Relaxed structures from a DFT study of a free-standing (001) film of 2 cation layers cut from polar orthorhombic (Pca21) ZrO2; polar axis c, bare, faces named by its polarization as cut

They can include metastable forms, forms that only their symmetry keeps from distorting, and reference structures, such as a clean host or a free molecule. Many lattices were held, and may come from another functional. Learned potentials proposed many of the starting structures, and made any amorphous part.

A film (8 O and 4 Zr atoms), relaxed in r2SCAN+rVV10:
12
Lattice="5.0622 0 0 0 5.2732 0 0 0 18.3" pbc="T T F"
O 4.75 1.246 6.986
O 0.312 3.882 6.986
Zr 0.894 0.144 8.055
Zr 4.168 2.781 8.055
O 2.458 1.523 8.725
O 2.604 4.159 8.724
O 4.989 1.523 9.575
O 0.074 4.16 9.575
Zr 3.425 0.144 10.244
Zr 1.638 2.781 10.244
O 2.222 1.247 11.314
O 2.842 3.883 11.314

A film (8 O and 4 Zr atoms), relaxed in r2SCAN+rVV10:
12
Lattice="5.0622 0 0 0 5.2732 0 0 0 18.5" pbc="T T F"
O 0.269 0.979 7.009
O 2.8 3.616 7.009
Zr 4.113 2.273 7.869
Zr 1.581 4.909 7.869
O 2.673 1.131 8.691
O 0.142 3.767 8.691
O 4.914 1.501 9.809
O 2.383 4.137 9.809
Zr 3.475 0.358 10.631
Zr 0.943 2.995 10.631
O 2.257 1.652 11.491
O 4.788 4.289 11.491
